Relaxed structures: Sr2LuWO6

Shear strain was applied to Sr2LuWO6 between [100] and [010]. The strain is the decrease of the right angle between them, in hundredths of a radian. Indices refer to the conventional cell of the ordered crystal (C2/m). Only the atoms relaxed in the strained cells.

Sr2LuWO6 (C2/m), relaxed in PBEsol (our DFT code):
{"group": "C2/m", "cell": {"a": 9.885, "b": 5.738, "c": 5.784, "beta": 125.19}, "sites": [["Lu", "2a", 0, 0, 0], ["O", "4i", 0.2358, 0.5, 0.8103], ["O", "8j", 0.0407, 0.2608, 0.305], ["Sr", "4i", 0.248, 0, 0.7387], ["W", "2d", 0, 0.5, 0.5]]}

Sr2LuWO6 (C2/m), relaxed in r2SCAN+D3(BJ) (our DFT code):
{"group": "C2/m", "cell": {"a": 9.91, "b": 5.745, "c": 5.797, "beta": 125.3}, "sites": [["Lu", "2a", 0, 0, 0], ["O", "4i", 0.2357, 0.5, 0.8078], ["O", "8j", 0.0391, 0.261, 0.3033], ["Sr", "4i", 0.2482, 0, 0.7404], ["W", "2d", 0, 0.5, 0.5]]}

Sr2LuWO6 (C2/m), relaxed in HSE06 (our DFT code):
{"group": "C2/m", "cell": {"a": 9.926, "b": 5.768, "c": 5.806, "beta": 125.18}, "sites": [["Lu", "2a", 0, 0, 0], ["O", "4i", 0.2342, 0.5, 0.8056], ["O", "8j", 0.0386, 0.2619, 0.304], ["Sr", "4i", 0.2477, 0, 0.739], ["W", "2d", 0, 0.5, 0.5]]}

Sr2LuWO6 (C2/m), relaxed in HSE12 (our DFT code):
{"group": "C2/m", "cell": {"a": 9.863, "b": 5.805, "c": 5.811, "beta": 125.52}, "sites": [["Lu", "2a", 0, 0, 0], ["O", "4i", 0.2305, 0.5, 0.8074], ["O", "8j", 0.0429, 0.2596, 0.3065], ["Sr", "4i", 0.2477, 0, 0.7343], ["W", "2d", 0, 0.5, 0.5]]}

Sr2LuWO6 (C2/m), relaxed in optB88-vdW (SIESTA):
{"group": "C2/m", "cell": {"a": 9.993, "b": 5.789, "c": 5.852, "beta": 125.27}, "sites": [["Lu", "2a", 0, 0, 0], ["O", "4i", 0.2359, 0.5, 0.8107], ["O", "8j", 0.041, 0.2605, 0.305], ["Sr", "4i", 0.248, 0, 0.7393], ["W", "2d", 0, 0.5, 0.5]]}

Sr2LuWO6 (C2/m), +2.25% shear strain between [100] and [010], relaxed in r2SCAN (our DFT code):
{"group": "P-1", "cell": {"a": 5.688, "b": 5.763, "c": 5.764, "alpha": 60.41, "beta": 60.86, "gamma": 60.98}, "sites": [["Lu", "1a", 0, 0, 0], ["O", "2i", 0.2113, 0.7011, 0.3139], ["O", "2i", 0.2431, 0.695, 0.7789], ["O", "2i", 0.3341, 0.1949, 0.7453], ["Sr", "2i", 0.2456, 0.2595, 0.249], ["W", "1h", 0.5, 0.5, 0.5]]}

Sr2LuWO6 (C2/m), +2.25% shear strain between [100] and [010], relaxed in PBEsol (our DFT code):
{"group": "P-1", "cell": {"a": 5.659, "b": 5.739, "c": 5.74, "alpha": 60.42, "beta": 60.98, "gamma": 60.83}, "sites": [["Lu", "1a", 0, 0, 0], ["O", "2i", 0.2102, 0.3141, 0.6979], ["O", "2i", 0.2386, 0.781, 0.6933], ["O", "2i", 0.3379, 0.7445, 0.1908], ["Sr", "2i", 0.2439, 0.2489, 0.2612], ["W", "1h", 0.5, 0.5, 0.5]]}

Sr2LuWO6 (C2/m), +2.25% shear strain between [100] and [010], relaxed in r2SCAN+D3(BJ) (our DFT code):
{"group": "P-1", "cell": {"a": 5.672, "b": 5.745, "c": 5.746, "alpha": 60.41, "beta": 60.86, "gamma": 61.02}, "sites": [["Lu", "1a", 0, 0, 0], ["O", "2i", 0.2096, 0.7008, 0.3153], ["O", "2i", 0.2438, 0.6949, 0.7795], ["O", "2i", 0.3347, 0.1939, 0.747], ["Sr", "2i", 0.2459, 0.2593, 0.2485], ["W", "1h", 0.5, 0.5, 0.5]]}

Sr2LuWO6 (C2/m), +2.25% shear strain between [100] and [010], relaxed in HSE06 (our DFT code):
{"group": "P-1", "cell": {"a": 5.684, "b": 5.765, "c": 5.766, "alpha": 60.41, "beta": 60.82, "gamma": 60.95}, "sites": [["Lu", "1a", 0, 0, 0], ["O", "2i", 0.2105, 0.7014, 0.3164], ["O", "2i", 0.2454, 0.6932, 0.7795], ["O", "2i", 0.3356, 0.1963, 0.7447], ["Sr", "2i", 0.2459, 0.2608, 0.2489], ["W", "1h", 0.5, 0.5, 0.5]]}

Sr2LuWO6 (C2/m), +2.25% shear strain between [100] and [010], relaxed in HSE12 (our DFT code):
{"group": "P-1", "cell": {"a": 5.669, "b": 5.758, "c": 5.759, "alpha": 60.4, "beta": 60.77, "gamma": 61.03}, "sites": [["Lu", "1a", 0, 0, 0], ["O", "2i", 0.2093, 0.6964, 0.3125], ["O", "2i", 0.2326, 0.6914, 0.7844], ["O", "2i", 0.3457, 0.1942, 0.7365], ["Sr", "2i", 0.2405, 0.2664, 0.2496], ["W", "1h", 0.5, 0.5, 0.5]]}

Sr2LuWO6 (C2/m), +2.25% shear strain between [100] and [010], relaxed in optB88-vdW (SIESTA):
{"group": "P-1", "cell": {"a": 5.718, "b": 5.79, "c": 5.798, "alpha": 60.46, "beta": 61.08, "gamma": 60.88}, "sites": [["Lu", "1a", 0, 0, 0], ["O", "2i", 0.208, 0.316, 0.6992], ["O", "2i", 0.2407, 0.7824, 0.6928], ["O", "2i", 0.3375, 0.746, 0.1908], ["Sr", "2i", 0.2451, 0.2483, 0.2605], ["W", "1h", 0.5, 0.5, 0.5]]}

Sr2LuWO6 (C2/m), +4.5% shear strain between [100] and [010], relaxed in r2SCAN (our DFT code):
{"group": "P-1", "cell": {"a": 5.633, "b": 5.745, "c": 5.765, "alpha": 60.72, "beta": 61.83, "gamma": 61.41}, "sites": [["Lu", "1a", 0, 0, 0], ["O", "2i", 0.198, 0.7062, 0.3268], ["O", "2i", 0.2646, 0.6972, 0.7767], ["O", "2i", 0.3289, 0.2005, 0.7587], ["Sr", "2i", 0.25, 0.2584, 0.2481], ["W", "1h", 0.5, 0.5, 0.5]]}

Sr2LuWO6 (C2/m), +4.5% shear strain between [100] and [010], relaxed in PBEsol (our DFT code):
{"group": "P-1", "cell": {"a": 5.603, "b": 5.723, "c": 5.74, "alpha": 60.73, "beta": 61.8, "gamma": 61.42}, "sites": [["Lu", "1a", 0, 0, 0], ["O", "2i", 0.196, 0.7032, 0.3277], ["O", "2i", 0.2612, 0.6953, 0.779], ["O", "2i", 0.3329, 0.1962, 0.7583], ["Sr", "2i", 0.2491, 0.2602, 0.2475], ["W", "1h", 0.5, 0.5, 0.5]]}

Sr2LuWO6 (C2/m), +4.5% shear strain between [100] and [010], relaxed in r2SCAN+D3(BJ) (our DFT code):
{"group": "P-1", "cell": {"a": 5.616, "b": 5.728, "c": 5.747, "alpha": 60.72, "beta": 61.84, "gamma": 61.46}, "sites": [["Lu", "1a", 0, 0, 0], ["O", "2i", 0.1968, 0.7055, 0.3277], ["O", "2i", 0.2646, 0.6974, 0.777], ["O", "2i", 0.3297, 0.1994, 0.7603], ["Sr", "2i", 0.2502, 0.2583, 0.2476], ["W", "1h", 0.5, 0.5, 0.5]]}

Sr2LuWO6 (C2/m), +4.5% shear strain between [100] and [010], relaxed in HSE06 (our DFT code):
{"group": "P-1", "cell": {"a": 5.628, "b": 5.748, "c": 5.767, "alpha": 60.72, "beta": 61.79, "gamma": 61.38}, "sites": [["Lu", "1a", 0, 0, 0], ["O", "2i", 0.1984, 0.7053, 0.3283], ["O", "2i", 0.2634, 0.6953, 0.778], ["O", "2i", 0.3323, 0.2003, 0.7569], ["Sr", "2i", 0.2502, 0.2604, 0.2485], ["W", "1h", 0.5, 0.5, 0.5]]}

Sr2LuWO6 (C2/m), +4.5% shear strain between [100] and [010], relaxed in HSE12 (our DFT code):
{"group": "P-1", "cell": {"a": 5.613, "b": 5.74, "c": 5.76, "alpha": 60.71, "beta": 61.74, "gamma": 61.46}, "sites": [["Lu", "1a", 0, 0, 0], ["O", "2i", 0.1987, 0.7026, 0.3253], ["O", "2i", 0.2542, 0.692, 0.7821], ["O", "2i", 0.3399, 0.1965, 0.7511], ["Sr", "2i", 0.2469, 0.2643, 0.2493], ["W", "1h", 0.5, 0.5, 0.5]]}

Sr2LuWO6 (C2/m), +4.5% shear strain between [100] and [010], relaxed in optB88-vdW (SIESTA):
{"group": "P-1", "cell": {"a": 5.662, "b": 5.78, "c": 5.791, "alpha": 60.77, "beta": 61.85, "gamma": 61.51}, "sites": [["Lu", "1a", 0, 0, 0], ["O", "2i", 0.1947, 0.7043, 0.3291], ["O", "2i", 0.2627, 0.6948, 0.7804], ["O", "2i", 0.3325, 0.1961, 0.76], ["Sr", "2i", 0.25, 0.2594, 0.2465], ["W", "1h", 0.5, 0.5, 0.5]]}

Sr2LuWO6 (C2/m), +6.75% shear strain between [100] and [010], relaxed in r2SCAN (our DFT code):
{"group": "P-1", "cell": {"a": 5.577, "b": 5.727, "c": 5.767, "alpha": 61.03, "beta": 62.81, "gamma": 61.86}, "sites": [["Lu", "1a", 0, 0, 0], ["O", "2i", 0.1938, 0.7048, 0.3297], ["O", "2i", 0.268, 0.6993, 0.7741], ["O", "2i", 0.3293, 0.2011, 0.7618], ["Sr", "2i", 0.2497, 0.2582, 0.2497], ["W", "1h", 0.5, 0.5, 0.5]]}

Sr2LuWO6 (C2/m), +6.75% shear strain between [100] and [010], relaxed in PBEsol (our DFT code):
{"group": "P-1", "cell": {"a": 5.548, "b": 5.705, "c": 5.742, "alpha": 61.04, "beta": 62.78, "gamma": 61.86}, "sites": [["Lu", "1a", 0, 0, 0], ["O", "2i", 0.1909, 0.7025, 0.3315], ["O", "2i", 0.267, 0.6977, 0.776], ["O", "2i", 0.3323, 0.1977, 0.7626], ["Sr", "2i", 0.2495, 0.2598, 0.2488], ["W", "1h", 0.5, 0.5, 0.5]]}

Sr2LuWO6 (C2/m), +6.75% shear strain between [100] and [010], relaxed in r2SCAN+D3(BJ) (our DFT code):
{"group": "P-1", "cell": {"a": 5.56, "b": 5.71, "c": 5.749, "alpha": 61.03, "beta": 62.82, "gamma": 61.9}, "sites": [["Lu", "1a", 0, 0, 0], ["O", "2i", 0.1924, 0.7042, 0.3308], ["O", "2i", 0.2682, 0.6995, 0.7745], ["O", "2i", 0.33, 0.2001, 0.7635], ["Sr", "2i", 0.2499, 0.258, 0.2491], ["W", "1h", 0.5, 0.5, 0.5]]}

Sr2LuWO6 (C2/m), +6.75% shear strain between [100] and [010], relaxed in HSE06 (our DFT code):
{"group": "P-1", "cell": {"a": 5.573, "b": 5.73, "c": 5.769, "alpha": 61.03, "beta": 62.77, "gamma": 61.83}, "sites": [["Lu", "1a", 0, 0, 0], ["O", "2i", 0.1936, 0.705, 0.3321], ["O", "2i", 0.2673, 0.6961, 0.7769], ["O", "2i", 0.3332, 0.2002, 0.7601], ["Sr", "2i", 0.2505, 0.2605, 0.2499], ["W", "1h", 0.5, 0.5, 0.5]]}

Sr2LuWO6 (C2/m), +6.75% shear strain between [100] and [010], relaxed in HSE12 (our DFT code):
{"group": "P-1", "cell": {"a": 5.557, "b": 5.722, "c": 5.762, "alpha": 61.02, "beta": 62.72, "gamma": 61.9}, "sites": [["Lu", "1a", 0, 0, 0], ["O", "2i", 0.1933, 0.7054, 0.3316], ["O", "2i", 0.2642, 0.6926, 0.7805], ["O", "2i", 0.3369, 0.1978, 0.7571], ["Sr", "2i", 0.2499, 0.2626, 0.2499], ["W", "1h", 0.5, 0.5, 0.5]]}

Sr2LuWO6 (C2/m), +6.75% shear strain between [100] and [010], relaxed in optB88-vdW (SIESTA):
{"group": "P-1", "cell": {"a": 5.606, "b": 5.762, "c": 5.793, "alpha": 61.08, "beta": 62.84, "gamma": 61.96}, "sites": [["Lu", "1a", 0, 0, 0], ["O", "2i", 0.19, 0.7034, 0.3325], ["O", "2i", 0.267, 0.6965, 0.7783], ["O", "2i", 0.3326, 0.1969, 0.7634], ["Sr", "2i", 0.2499, 0.2592, 0.2475], ["W", "1h", 0.5, 0.5, 0.5]]}
